Relaxed point defects in Sr5Ge2N6 (C2/c)

Each is one defect in a periodic cell, named by the atoms that it adds and removes. Nearby atoms may have rearranged, and its site needn't be the most stable one. Unless it was free, the lattice is the bulk crystal's, which may come from another functional.

Sr in place of one N atom (Ge12N35Sr31, charge +2, atomic moments summing to 0.6 μB), loosely relaxed in r2SCAN:
78
Lattice="10.3798 0 0.0042 5.1899 9.8374 0.0021 -2.3932 0 13.3466" pbc="T T T"
Sr 4.477 8.267 0.037
Sr 9.79 5.047 0.058
N 8.111 0.573 0.911
N 2.655 3.704 0.88
N 8.183 7.085 0.854
Ge 13.042 5.705 1.042
Ge 7.867 2.563 1.051
Ge 7.952 9.023 1.05
N 9.602 9.674 1.534
N 9.472 3.146 1.743
N 4.301 6.252 1.686
N 11.581 6.36 2.006
N 6.352 3.05 2.067
N 6.593 9.448 2.331
Sr 6.41 6.821 2.579
Sr 6.356 0.578 2.814
Sr 11.423 4.024 2.972
Sr 9.678 0.913 3.162
Sr 3.257 1.245 3.251
Sr 9.81 7.452 3.353
Sr 4.708 4.266 3.526
Sr 13.332 7.229 3.808
Sr 8.103 3.898 3.909
N 2.82 3.314 4.723
N 8.036 6.414 4.749
N 13.119 9.653 4.703
Sr 6.803 8.837 4.799
N 9.915 9.652 4.894
N 10.051 2.905 5.006
N 5.065 6.788 4.984
Ge 1.389 2.385 5.578
Ge 11.566 9.067 5.624
Ge 6.513 5.907 5.734
N 6.225 3.972 5.791
N 11.529 7.101 5.825
Sr 8.479 1.524 6.742
Sr 4.528 1.666 6.679
Sr 10.059 4.83 6.704
Sr 3.446 4.761 6.794
Sr 4.294 8.277 6.932
Sr 8.808 7.879 7.008
N 1.612 2.747 7.502
N 11.842 9.373 7.51
Ge 1.461 0.703 7.641
N 6.744 6.135 7.627
Ge 6.653 4.155 7.677
Ge 11.829 7.398 7.714
N 8.28 3.54 8.302
N 3.105 0.212 8.415
N 3.039 6.784 8.434
N 5.146 3.558 8.64
N -0.076 0.276 8.7
N 10.346 6.808 8.705
Sr -0.125 2.672 9.534
Sr 5.05 5.943 9.639
Sr 10.311 9.263 9.656
Sr 3.333 2.459 9.92
Sr 8.538 5.721 10.03
Sr 3.463 9.055 10.276
Sr 6.846 2.69 10.441
Sr 1.655 5.96 10.487
Sr 6.888 9.259 10.474
N 6.809 0.31 11.42
N 1.579 3.526 11.363
N 6.766 6.871 11.351
N 8.822 3.498 11.621
N 3.696 0.231 11.689
N 3.64 6.76 11.751
Ge 0.053 4.062 12.331
Ge 5.296 0.854 12.389
Ge 5.275 7.363 12.375
N 5.123 2.815 12.523
N 10.363 6.031 12.511
N 5.016 9.336 12.574
Sr 3.276 4.712 13.232
Sr 8.584 1.601 13.315
Sr 2.264 1.746 13.261
Sr 8.547 8.038 13.293

Sr in place of one N atom (Ge12N35Sr31, charge +4, atomic moments summing to 0.6 μB), relaxed in r2SCAN:
78
Lattice="10.3798 0 0.0042 5.1899 9.8374 0.0021 -2.3932 0 13.3466" pbc="T T T"
Sr 10.93 8.021 0.024
Sr 4.493 8.178 0.02
N 2.811 3.759 0.831
N 7.929 6.972 0.87
N 8.028 0.482 0.972
Ge 7.863 8.941 1.021
Ge 8.001 2.424 1.138
Ge 13.035 5.738 1.06
N 9.451 9.538 1.726
N 4.257 6.306 1.783
N 9.622 2.926 1.922
N 6.345 9.51 1.931
N 11.496 6.236 2.05
N 6.625 3.173 2.203
Sr 8.44 5.093 2.357
Sr 6.155 0.651 2.809
Sr 11.639 3.818 2.816
Sr 6.193 7.217 2.915
Sr 9.704 0.607 3.121
Sr 4.638 4.155 3.391
Sr 9.931 7.497 3.58
Sr 2.826 0.625 3.761
Sr 13.289 7.234 3.871
Sr 7.864 2.971 4.565
N 7.882 0.063 4.738
N 2.776 3.059 4.712
N 8.127 5.897 4.669
N 4.958 6.423 4.965
N 9.975 9.685 4.974
Ge 6.522 5.68 5.632
Ge 11.613 9.188 5.675
Ge 1.366 2.471 5.752
N 11.51 7.203 5.778
N 1.136 0.552 5.864
N 6.03 3.803 5.864
Sr 4.576 1.709 6.746
Sr 3.525 4.805 6.748
Sr 9.95 5.084 6.654
Sr 8.765 8.115 6.8
Sr 4.988 8.071 6.867
Sr 8.652 1.064 7.105
N 6.759 6.057 7.527
N 1.725 2.777 7.594
N 11.784 9.419 7.577
Ge 6.663 4.049 7.672
Ge 11.909 7.449 7.662
Ge 1.527 0.797 7.764
N 8.361 3.425 8.078
N 3.15 6.885 8.336
N 3.132 0.177 8.405
N 10.384 6.781 8.587
N 0.038 0.265 8.771
N 5.242 3.505 8.75
Sr -0.036 2.757 9.531
Sr 5.043 5.863 9.649
Sr 10.312 9.181 9.691
Sr 8.511 5.737 9.803
Sr 3.418 2.432 10.04
Sr 3.524 8.977 10.253
Sr 6.961 2.535 10.387
Sr 1.683 5.976 10.424
Sr 6.966 9.163 10.49
N 1.667 3.565 11.363
N 6.808 6.74 11.363
N 6.819 0.194 11.457
N 8.937 3.488 11.544
N 3.687 0.316 11.747
N 3.664 6.728 11.689
Ge 0.14 4.116 12.303
Ge 5.296 7.289 12.343
Ge 5.326 0.823 12.427
N 10.396 6.078 12.523
N 5.267 9.294 12.483
N 5.516 2.81 12.615
Sr 7.496 4.847 13.012
Sr 1.895 1.568 13.246
Sr 8.535 1.461 13.291
Sr 3.281 4.709 13.293

Ge in place of one N atom (Ge13N35Sr30, charge +1), loosely relaxed in r2SCAN:
78
Lattice="10.3798 0 0.0042 5.1899 9.8374 0.0021 -2.3932 0 13.3466" pbc="T T T"
Sr 5.793 4.875 0.057
Sr 9.8 5.056 0.054
Sr 4.639 8.307 0.071
N 8.075 0.51 0.86
N 2.811 3.795 0.929
N 7.905 7.067 0.882
Ge 7.897 9.042 0.91
Ge 7.872 2.497 1.008
Ge 13.1 5.785 1.079
N 9.566 9.59 1.503
N 9.475 3.098 1.695
N 4.332 6.386 1.776
N 6.443 9.717 1.878
N 6.344 2.945 2.008
N 11.558 6.346 2.015
Sr 6.345 0.498 2.782
Sr 11.429 3.961 2.897
Sr 9.709 0.829 3.126
Sr 6.291 7.355 3.056
Sr 3.141 1.055 3.269
Sr 9.687 7.406 3.315
Sr 4.663 4.209 3.388
Sr 8.047 3.792 3.831
Sr 13.25 7.115 3.876
N 2.813 3.242 4.686
N 8.027 6.174 4.733
N 13.137 9.576 4.687
N 10.002 9.678 4.857
N 10.055 2.866 5.006
N 4.868 6.296 5.043
Ge 6.615 9.802 5.427
Ge 1.387 2.491 5.614
Ge 11.591 9.023 5.633
Ge 6.491 5.715 5.703
N 11.448 7.073 5.816
N 6.366 3.725 5.86
Sr 4.587 1.689 6.649
Sr 9.85 4.904 6.639
Sr 8.447 1.498 6.739
Sr 3.463 4.733 6.769
Sr 8.658 7.902 6.836
Sr 4.479 8.122 6.838
N 1.637 2.734 7.519
N 11.881 9.344 7.502
N 6.737 6.047 7.593
Ge 6.679 4.068 7.723
Ge 11.82 7.36 7.691
Ge 1.511 0.769 7.763
N 3.148 0.212 8.416
N 8.313 3.507 8.386
N 3.044 6.746 8.386
N -0.036 0.255 8.683
N 5.172 3.502 8.692
N 10.324 6.799 8.668
Sr -0.097 2.677 9.585
Sr 5.05 5.891 9.623
Sr 10.33 9.233 9.602
Sr 8.562 5.71 10.009
Sr 3.408 2.457 10.051
Sr 3.461 9.012 10.179
Sr 6.896 2.701 10.49
Sr 1.661 5.954 10.492
Sr 6.922 9.191 10.488
N 6.844 0.302 11.375
N 1.609 3.547 11.391
N 6.793 6.781 11.387
N 3.714 0.213 11.649
N 8.875 3.552 11.677
N 3.651 6.737 11.66
Ge 5.323 0.812 12.341
Ge 5.267 7.321 12.333
Ge 0.112 4.106 12.384
N 5.104 9.295 12.385
N 5.137 2.783 12.487
N 10.417 6.078 12.546
Sr 8.593 1.555 13.276
Sr 2.312 1.803 13.312
Sr 8.659 8.062 13.278

Ge in place of one N atom (Ge13N35Sr30, charge +3), loosely relaxed in r2SCAN:
78
Lattice="10.3798 0 0.0042 5.1899 9.8374 0.0021 -2.3932 0 13.3466" pbc="T T T"
Sr 4.573 8.322 0.043
Sr 5.805 4.95 0.11
Sr 9.745 5.074 0.125
N 7.864 0.469 0.773
N 7.83 7.078 0.865
Ge 7.83 9.05 0.898
Ge 7.813 2.468 0.991
N 2.734 3.805 1.03
Ge 13.031 5.831 1.123
N 9.479 9.636 1.485
N 9.431 2.999 1.716
N 4.273 6.442 1.766
N 6.381 9.714 1.908
N 6.304 2.974 1.985
N 11.487 6.395 2.04
Sr 6.214 0.549 2.794
Sr 2.99 1.267 3.027
Sr 11.32 4.028 2.98
Sr 6.292 7.321 3.011
Sr 9.644 0.75 3.198
Sr 4.607 4.266 3.305
Sr 9.603 7.422 3.324
Sr 8.051 3.634 3.909
Sr 13.195 7.161 3.939
N 2.813 3.359 4.711
N 8.036 6.021 4.669
N 12.931 9.637 4.663
N 9.739 9.769 4.91
N 10.169 2.636 5.045
N 4.892 6.33 4.958
Ge 1.539 2.369 5.6
Ge 6.477 5.633 5.605
Ge 7.863 9.625 5.591
Ge 11.442 9.075 5.653
N 11.336 7.143 5.848
N 6.331 3.704 5.887
Sr 4.777 1.832 6.678
Sr 8.449 1.415 6.774
Sr 10.242 4.632 6.754
Sr 3.604 4.818 6.759
Sr 4.923 8.057 6.832
Sr 8.747 7.29 6.908
N 6.546 6.057 7.515
N 11.744 9.462 7.488
N 1.688 2.853 7.591
N 8.142 9.71 7.618
Ge 6.734 4.117 7.737
Ge 11.87 7.449 7.696
Ge 1.508 1 7.821
N 3.14 6.901 8.311
N 8.4 3.609 8.364
N -0.011 0.33 8.563
N 5.244 3.503 8.728
N 10.429 6.834 8.765
Sr 10.208 9.3 9.462
Sr 5.086 5.903 9.641
Sr -0.144 2.687 9.753
Sr 3.404 9.009 10.124
Sr 3.495 2.701 10.275
Sr 8.694 5.752 10.258
Sr 6.926 2.7 10.484
Sr 1.679 5.987 10.516
Sr 6.843 9.183 10.503
N 6.754 0.269 11.296
N 6.797 6.831 11.402
N 3.622 0.315 11.471
N 1.57 3.593 11.471
N 3.651 6.745 11.629
N 8.856 3.547 11.744
Ge 5.25 0.823 12.25
Ge 5.244 7.346 12.322
N 5.057 9.318 12.364
N 5.106 2.798 12.454
Ge 0.079 4.12 12.482
N 10.338 6.083 12.577
Sr 8.517 1.569 13.303
Sr 2.311 1.827 13.3
Sr 8.685 8.154 13.317

Ge in place of one N atom (Ge13N35Sr30, charge +5), loosely relaxed in r2SCAN:
78
Lattice="10.3798 0 0.0042 5.1899 9.8374 0.0021 -2.3932 0 13.3466" pbc="T T T"
Sr 5.669 4.807 0.02
Sr 9.628 4.988 0.078
N 8.175 0.47 0.842
N 2.774 3.689 0.935
N 7.975 7.053 0.985
Ge 7.845 2.429 1.069
Ge 13.088 5.7 1.089
Ge 8.049 8.991 1.103
N 9.72 9.622 1.345
N 9.431 3.027 1.8
N 4.302 6.31 1.803
N 11.542 6.28 1.971
N 6.279 2.837 2.074
Sr 3.542 1.754 2.633
Sr 6.415 0.357 2.692
N 7.053 9.608 2.769
Sr 11.359 3.967 2.895
Sr 6.285 7.148 2.945
Sr 9.775 0.775 3.306
Sr 9.689 7.298 3.251
Sr 4.755 4.335 3.554
Sr 8.017 3.716 3.879
Sr 13.203 7.113 3.866
Ge 7.777 9.509 4.554
N 2.826 3.204 4.686
N 7.996 6.197 4.705
N 9.686 9.65 4.71
N 13.009 9.589 4.705
N 10.066 2.733 5.086
N 4.871 6.403 5.052
Ge 11.434 9.028 5.569
Ge 1.387 2.702 5.656
Ge 6.483 5.793 5.727
N 11.299 7.114 5.758
N 6.308 3.813 5.878
Sr 9.674 5.002 6.635
Sr 4.547 1.713 6.657
Sr 4.554 8.253 6.715
Sr 8.288 1.512 6.786
Sr 3.515 4.847 6.843
Sr 8.641 7.931 6.986
N 11.52 9.43 7.402
N 1.789 2.694 7.48
N 6.766 6.126 7.594
Ge 11.757 7.415 7.637
Ge 6.636 4.149 7.746
Ge 1.518 0.871 7.899
N 3.042 6.966 8.315
N 8.25 3.546 8.399
N 3.06 0.173 8.455
N -0.106 0.322 8.49
N 5.109 3.641 8.696
N 10.321 6.75 8.653
Sr -0.196 2.754 9.598
Sr 5.059 6.038 9.639
Sr 10.317 9.21 9.627
Sr 3.439 2.495 10.039
Sr 8.536 5.763 10.098
Sr 3.451 9.027 10.178
Sr 1.688 5.891 10.403
Sr 6.833 2.751 10.484
Sr 6.849 9.292 10.635
N 6.847 0.324 11.321
N 1.569 3.474 11.349
N 6.737 6.923 11.467
N 3.747 0.186 11.622
N 8.826 3.556 11.705
N 3.625 6.741 11.696
Ge 5.352 0.799 12.333
Ge 0.098 4.056 12.38
N 10.569 6.028 12.544
Ge 5.186 7.364 12.459
N 5.116 2.759 12.55
N 4.857 9.309 12.734
Sr 2.453 1.763 13.145
Sr 8.492 1.546 13.246
Sr 8.648 7.967 13.24
Sr 1.999 8.126 13.259

Ge in place of one N atom (Ge13N35Sr30, charge +2, atomic moments summing to 0.6 μB), loosely relaxed in r2SCAN:
78
Lattice="10.3798 0 0.0042 5.1899 9.8374 0.0021 -2.3932 0 13.3466" pbc="T T T"
Sr 5.784 4.874 0.048
Sr 9.786 5.058 0.057
Sr 4.621 8.298 0.063
N 8.067 0.502 0.849
N 2.785 3.778 0.928
N 7.89 7.061 0.891
Ge 7.912 9.025 0.938
Ge 7.865 2.491 1.001
Ge 13.095 5.777 1.077
N 9.575 9.585 1.503
N 9.468 3.086 1.693
N 4.328 6.373 1.771
N 6.333 2.938 1.998
N 11.555 6.344 2.01
N 6.472 9.716 1.958
Sr 6.351 0.487 2.766
Sr 11.412 3.966 2.896
Sr 6.294 7.308 3.038
Sr 9.688 0.833 3.143
Sr 3.198 1.126 3.232
Sr 9.692 7.404 3.333
Sr 4.666 4.22 3.383
Sr 8.042 3.781 3.827
Sr 13.244 7.119 3.871
N 2.806 3.267 4.687
N 8.037 6.158 4.737
N 13.109 9.581 4.69
N 9.976 9.702 4.85
N 10.056 2.834 5.007
N 4.872 6.301 5.035
Ge 6.721 9.766 5.392
Ge 1.394 2.487 5.595
Ge 11.567 9.028 5.636
Ge 6.495 5.715 5.701
N 11.419 7.085 5.809
N 6.36 3.731 5.866
Sr 9.843 4.896 6.632
Sr 8.429 1.496 6.738
Sr 4.614 1.699 6.665
Sr 3.482 4.738 6.774
Sr 8.682 7.858 6.849
Sr 4.496 8.113 6.811
N 1.651 2.734 7.502
N 11.84 9.351 7.503
N 6.738 6.052 7.59
Ge 6.683 4.074 7.729
Ge 11.82 7.36 7.683
Ge 1.539 0.832 7.801
N 3.139 0.194 8.405
N 8.315 3.504 8.386
N 3.053 6.768 8.374
N -0.033 0.254 8.594
N 5.175 3.511 8.697
N 10.336 6.78 8.671
Sr -0.111 2.699 9.594
Sr 5.054 5.9 9.627
Sr 10.334 9.218 9.608
Sr 8.554 5.712 10.017
Sr 3.442 2.478 10.104
Sr 3.464 9.016 10.172
Sr 6.9 2.694 10.488
Sr 1.669 5.946 10.486
Sr 6.907 9.207 10.521
N 6.839 0.282 11.367
N 1.604 3.543 11.389
N 6.787 6.814 11.398
N 3.709 0.213 11.632
N 8.871 3.542 11.676
N 3.644 6.754 11.657
Ge 5.323 0.806 12.332
Ge 5.254 7.331 12.346
Ge 0.107 4.103 12.384
N 5.076 9.31 12.43
N 5.126 2.774 12.478
N 10.414 6.071 12.541
Sr 8.605 1.572 13.296
Sr 2.305 1.799 13.308
Sr 8.677 8.062 13.291

Ge in place of one N atom (Ge13N35Sr30, charge +4, atomic moments summing to 0.6 μB), loosely relaxed in r2SCAN:
78
Lattice="10.3798 0 0.0042 5.1899 9.8374 0.0021 -2.3932 0 13.3466" pbc="T T T"
Sr 4.575 8.314 0.046
Sr 5.798 4.946 0.117
Sr 9.734 5.069 0.108
N 7.872 0.472 0.783
N 7.828 7.076 0.88
Ge 7.824 9.045 0.894
Ge 7.814 2.469 0.997
N 2.744 3.792 1.036
Ge 13.033 5.827 1.118
N 9.474 9.64 1.479
N 9.428 3.009 1.719
N 4.271 6.438 1.766
N 6.379 9.721 1.904
N 6.309 2.975 1.996
N 11.489 6.39 2.033
Sr 6.208 0.548 2.792
Sr 2.965 1.324 2.938
Sr 11.315 4.039 2.949
Sr 6.272 7.335 3.002
Sr 9.624 0.751 3.168
Sr 4.617 4.281 3.29
Sr 9.591 7.43 3.265
Sr 8.051 3.682 3.889
Sr 13.194 7.168 3.921
N 2.838 3.336 4.707
N 8.018 6.088 4.672
N 12.934 9.645 4.669
N 9.754 9.71 4.908
N 10.161 2.627 5.032
N 4.88 6.332 4.974
Ge 7.942 9.717 5.546
Ge 1.515 2.452 5.582
Ge 6.475 5.654 5.616
Ge 11.475 9.047 5.664
N 6.361 3.72 5.884
N 11.354 7.124 5.852
Sr 4.865 1.833 6.689
Sr 8.458 1.425 6.771
Sr 10.192 4.662 6.793
Sr 3.614 4.818 6.77
Sr 4.88 8.048 6.844
Sr 8.758 7.33 6.892
N 1.645 2.795 7.533
N 6.561 6.07 7.524
N 11.749 9.449 7.498
N 8.143 9.755 7.515
Ge 6.744 4.129 7.74
Ge 11.87 7.429 7.704
Ge 1.495 0.972 7.861
N 3.135 6.881 8.326
N 8.4 3.599 8.377
N 0.003 0.292 8.597
N 5.242 3.501 8.712
N 10.418 6.811 8.754
Sr 10.22 9.285 9.484
Sr 5.09 5.899 9.654
Sr -0.156 2.669 9.784
Sr 3.399 8.986 10.15
Sr 3.525 2.718 10.323
Sr 8.687 5.746 10.266
Sr 6.924 2.692 10.48
Sr 1.672 5.976 10.531
Sr 6.832 9.177 10.564
N 6.753 0.259 11.301
N 6.793 6.823 11.417
N 3.629 0.314 11.471
N 1.563 3.582 11.468
N 3.646 6.729 11.638
N 8.851 3.534 11.751
Ge 5.255 0.819 12.26
Ge 5.236 7.328 12.336
N 5.037 9.304 12.368
N 5.109 2.795 12.46
Ge 0.075 4.108 12.487
N 10.334 6.069 12.577
Sr 8.491 1.554 13.295
Sr 2.321 1.826 13.296
Sr 8.696 8.146 13.325

Ge in place of one Sr atom (Ge13N36Sr29, charge +2), loosely relaxed in r2SCAN:
78
Lattice="10.3798 0 0.0042 5.1899 9.8374 0.0021 -2.3932 0 13.3466" pbc="T T T"
Sr 9.821 5.026 0.035
Sr 6.057 4.892 0.141
Sr 4.644 8.279 0.065
Sr 4.694 1.696 0.177
N 2.866 3.622 0.537
N 7.938 0.434 0.902
Ge 13.091 5.602 0.888
N 7.929 6.927 0.871
Ge 7.914 2.412 1.046
Ge 7.867 8.929 1.062
N 9.567 2.995 1.622
N 4.308 6.191 1.615
N 9.494 9.505 1.729
N 11.59 6.107 1.92
N 6.354 9.474 2.045
N 6.441 2.98 2.071
Sr 11.604 3.701 2.783
Sr 6.283 7.089 2.934
Sr 6.284 0.567 2.951
Sr 9.764 0.816 3.3
Sr 9.864 7.297 3.392
Sr 4.706 4.037 3.453
Sr 13.294 7.08 3.691
Sr 8.219 3.943 3.766
Sr 2.871 0.399 3.883
N 2.919 2.832 4.603
N 13.233 9.517 4.647
N 8.035 6.36 4.74
N 10.179 3.135 4.913
N 4.931 6.226 5.037
N 10.084 9.523 5.053
Ge 1.368 2.487 5.61
Ge 6.585 5.71 5.734
Ge 11.743 9.012 5.67
N 6.699 3.714 5.908
N 11.83 7.025 5.866
N 0.97 0.557 6.009
Sr 4.478 8.322 6.498
Sr 4.612 1.8 6.605
Sr 8.63 1.633 6.69
Sr 3.272 4.967 6.692
Sr 9.935 5.028 6.71
Sr 8.471 8.139 6.812
N 1.806 2.951 7.416
N 12.101 9.438 7.529
N 6.951 6.007 7.62
Ge 11.933 7.49 7.738
Ge 1.385 1.111 7.804
Ge 6.827 4.076 7.776
N 3.163 6.902 8.446
N 2.918 0.318 8.461
N 8.561 3.553 8.503
N 10.358 7.013 8.632
N 5.277 3.514 8.655
N -0.149 1.038 9.009
Sr 10.205 9.383 9.529
Sr 5.103 5.958 9.576
Ge 9.811 2.76 9.744
Sr 3.181 2.607 9.785
Sr 8.616 5.845 9.973
Sr 3.378 9.125 10.049
Sr 1.64 6.064 10.422
Sr 6.702 2.603 10.524
N 0.982 3.613 10.525
Sr 6.79 9.396 10.57
N 6.73 0.199 11.402
N 8.843 3.18 11.431
N 6.807 6.878 11.364
N 3.594 0.238 11.697
N 3.656 6.705 11.671
Ge -0.002 4.018 12.098
Ge 5.269 7.331 12.329
Ge 5.225 0.762 12.378
N 10.179 5.916 12.38
N 5.099 2.743 12.538
N 5.066 9.269 12.555
Sr 8.649 1.429 13.295
Sr 8.611 8.054 13.297

Ge in place of one Sr atom (Ge13N36Sr29, charge +1, atomic moments summing to 0.3 μB), relaxed in r2SCAN:
78
Lattice="10.3798 0 0.0042 5.1899 9.8374 0.0021 -2.3932 0 13.3466" pbc="T T T"
Sr 9.826 5.022 0.041
Sr 4.654 8.281 0.047
Sr 4.678 1.667 0.15
Sr 6.059 4.897 0.124
N 2.867 3.631 0.567
N 7.951 0.43 0.904
Ge 13.097 5.617 0.908
N 7.919 6.932 0.883
Ge 7.913 2.404 1.039
Ge 7.878 8.929 1.073
N 9.563 2.985 1.628
N 4.32 6.198 1.622
N 9.501 9.504 1.75
N 11.602 6.121 1.944
N 6.361 9.481 2.047
N 6.434 2.981 2.05
Sr 11.593 3.708 2.785
Sr 6.286 7.092 2.936
Sr 6.273 0.584 2.953
Sr 9.775 0.808 3.322
Sr 4.694 4.027 3.424
Sr 9.882 7.295 3.437
Sr 13.316 7.105 3.718
Sr 8.211 3.932 3.756
Sr 2.869 0.412 3.895
N 2.904 2.848 4.592
N 13.217 9.539 4.646
N 8.029 6.338 4.72
N 10.167 3.136 4.917
N 4.93 6.195 5.029
N 10.076 9.529 5.067
Ge 1.361 2.492 5.615
Ge 6.585 5.673 5.714
Ge 11.739 9.013 5.674
N 11.789 7.021 5.836
N 6.686 3.674 5.885
N 0.997 0.561 5.995
Sr 4.506 8.281 6.542
Sr 4.601 1.805 6.6
Sr 8.649 1.614 6.702
Sr 3.262 4.938 6.688
Sr 9.881 5.049 6.697
Sr 8.368 8.15 6.868
N 1.796 2.946 7.415
N 12.122 9.403 7.532
N 6.99 5.954 7.579
Ge 11.894 7.45 7.718
Ge 1.392 1.091 7.814
Ge 6.818 4.05 7.762
N 3.097 6.82 8.426
N 2.979 0.391 8.459
N 8.536 3.541 8.518
N 5.272 3.509 8.645
N 10.318 7.008 8.623
N -0.147 1.081 9.017
Sr 5.136 6.046 9.524
Sr 10.218 9.375 9.53
Ge 9.817 2.787 9.749
Sr 3.184 2.643 9.777
Sr 8.602 5.846 9.983
Sr 3.397 9.116 9.967
Sr 1.643 6.077 10.42
Sr 6.709 2.624 10.519
Sr 6.78 9.374 10.511
N 0.994 3.612 10.576
N 6.755 0.21 11.401
N 8.837 3.238 11.448
N 6.836 6.84 11.424
N 3.609 0.23 11.691
N 3.668 6.729 11.662
Ge 0.003 4.042 12.127
Ge 5.284 7.338 12.334
Ge 5.239 0.756 12.374
N 10.201 5.942 12.402
N 5.102 2.741 12.536
N 5.111 9.284 12.568
Sr 8.649 1.429 13.281
Sr 8.594 8.054 13.29

One N vacancy (Ge24N71Sr60, charge +1), relaxed in r2SCAN:
155
Lattice="0 -13.1165 0 2.3932 0 -13.3466 15.5697 3.2791 0.0063" pbc="T T T"
Sr 6.982 -11.372 -13.334
Sr 12.148 -8.095 -13.312
Sr 6.966 -4.822 -13.31
Sr 17.355 -4.811 -13.301
Sr 12.15 -1.54 -13.307
Sr 17.346 1.718 -13.332
N 5.175 -9.371 -12.484
N 15.589 -9.343 -12.472
N 10.373 -6.073 -12.489
N 5.18 -2.784 -12.504
N 15.569 -2.8 -12.489
N 10.357 0.479 -12.506
Ge 10.265 -10.66 -12.342
Ge 5.078 -7.39 -12.331
Ge 15.454 -7.357 -12.34
Ge 10.267 -4.095 -12.337
Ge 5.077 -0.817 -12.346
Ge 15.46 -0.825 -12.334
N 11.886 -10.09 -11.658
N 6.697 -6.812 -11.652
N 17.078 -6.792 -11.652
N 11.887 -3.521 -11.654
N 6.688 -0.225 -11.659
N 17.081 -0.248 -11.657
N 8.751 -10.119 -11.366
N 3.562 -6.855 -11.357
N 13.949 -6.828 -11.355
N 8.749 -3.554 -11.37
N 13.942 -0.285 -11.366
N 3.571 -0.275 -11.344
Sr 3.492 -9.276 -10.474
Sr 13.835 -9.243 -10.46
Sr 8.675 -5.968 -10.469
Sr 3.484 -2.705 -10.474
Sr 13.87 -2.702 -10.466
Sr 8.69 0.576 -10.484
Sr 17.236 -9.044 -10.208
Sr 6.986 -9.024 -10.018
Sr 12.162 -5.749 -10.022
Sr 6.974 -2.474 -10.016
Sr 17.356 -2.48 -10.008
Sr 12.168 0.798 -10.014
Sr 10.469 -9.26 -9.563
Sr 5.281 -5.963 -9.556
Sr 10.472 -2.701 -9.561
Sr 5.328 0.622 -9.633
Sr 15.665 0.582 -9.569
Sr 15.676 -5.994 -9.544
N 15.585 -10.114 -8.661
N 10.4 -6.842 -8.66
N 15.595 -3.594 -8.66
N 10.388 -0.285 -8.664
N 5.234 -10.145 -8.619
N 5.199 -3.545 -8.648
N 2.093 -10.222 -8.353
N 12.449 -10.094 -8.367
N 7.262 -6.816 -8.382
N 2.063 -3.523 -8.37
N 12.452 -3.545 -8.373
N 7.24 -0.252 -8.393
Ge 8.882 -7.385 -7.697
Ge 3.681 -4.091 -7.682
Ge 14.071 -4.124 -7.695
Ge 8.865 -0.826 -7.706
Ge 14.067 2.444 -7.691
Ge 3.734 -10.572 -7.611
N 8.79 -9.36 -7.53
N 3.583 -6.073 -7.537
N 13.987 -6.105 -7.526
N 8.755 -2.797 -7.535
N 13.983 0.468 -7.533
Sr 7.066 -11.385 -6.72
Sr 1.815 -8.116 -6.681
Sr 12.154 -8.097 -6.719
Sr 7.018 -4.853 -6.712
Sr 12.183 -1.553 -6.724
Sr 5.83 -8.292 -6.604
Sr 16.044 -8.305 -6.632
Sr 10.963 -5.028 -6.627
Sr 5.859 -1.821 -6.584
Sr 16.147 -1.793 -6.631
Sr 1.67 -1.636 -6.647
Sr 10.963 1.527 -6.632
Ge 3.905 -12.293 -5.785
N 3.993 -10.205 -5.758
N 9.165 -7.038 -5.82
N 3.967 -3.767 -5.803
N 14.365 -3.773 -5.821
N 9.143 -0.474 -5.832
N 14.383 2.767 -5.811
Ge 9.085 -9.015 -5.654
Ge 3.887 -5.748 -5.662
Ge 14.262 -5.743 -5.65
Ge 9.074 -2.454 -5.662
Ge 14.25 0.793 -5.654
N 10.703 -9.592 -4.974
N 5.511 -6.308 -4.976
N 15.88 -6.321 -4.965
N 10.692 -3.027 -4.985
N 15.872 0.213 -4.967
N 5.507 0.268 -5.028
N 2.358 0.277 -4.836
N 7.569 -9.563 -4.69
N 2.367 -6.307 -4.7
N 12.74 -6.282 -4.691
N 7.555 -2.997 -4.693
N 12.734 0.263 -4.695
Sr 2.289 -10.458 -3.809
Sr 12.668 -10.435 -3.783
Sr 7.483 -7.151 -3.775
Sr 2.281 -3.912 -3.773
Sr 12.666 -3.869 -3.788
Sr 7.48 -0.579 -3.792
Sr 5.765 -10.636 -3.375
Sr 0.597 -7.382 -3.327
Sr 10.979 -7.369 -3.327
Sr 5.785 -4.095 -3.33
Sr 10.972 -0.816 -3.328
Sr 16.161 2.479 -3.339
Sr 9.276 -10.427 -2.882
Sr 4.088 -7.172 -2.899
Sr 14.457 -7.143 -2.88
Sr 9.273 -3.872 -2.89
Sr 4.08 -0.581 -2.939
Sr 14.461 -0.603 -2.884
N 4.001 -9.579 -1.986
N 14.392 -9.564 -1.982
N 9.196 -6.283 -1.982
N 4.004 -2.985 -2.003
N 14.386 -3.01 -1.983
N 9.189 0.275 -1.994
N 0.869 -9.603 -1.706
N 11.257 -9.604 -1.685
N 6.055 -6.317 -1.697
N 0.867 -3.031 -1.71
N 11.248 -3.038 -1.699
N 6.049 0.241 -1.729
Ge 2.488 -9.033 -1.019
Ge 12.875 -9.025 -1.006
Ge 7.675 -5.741 -1.016
Ge 2.488 -2.451 -1.034
Ge 12.868 -2.467 -1.015
Ge 7.667 0.817 -1.033
N 7.565 -10.324 -0.868
N 2.386 -7.055 -0.86
N 12.759 -7.047 -0.862
N 7.571 -3.763 -0.866
N 2.378 -0.472 -0.875
N 12.769 -0.486 -0.862
Sr 0.615 -11.581 -0.082
Sr 5.788 -8.305 -0.05
Sr 0.603 -5.028 -0.052
Sr 5.784 -1.746 -0.063
Sr 10.972 -5.019 -0.045
Sr 10.972 1.521 -0.047
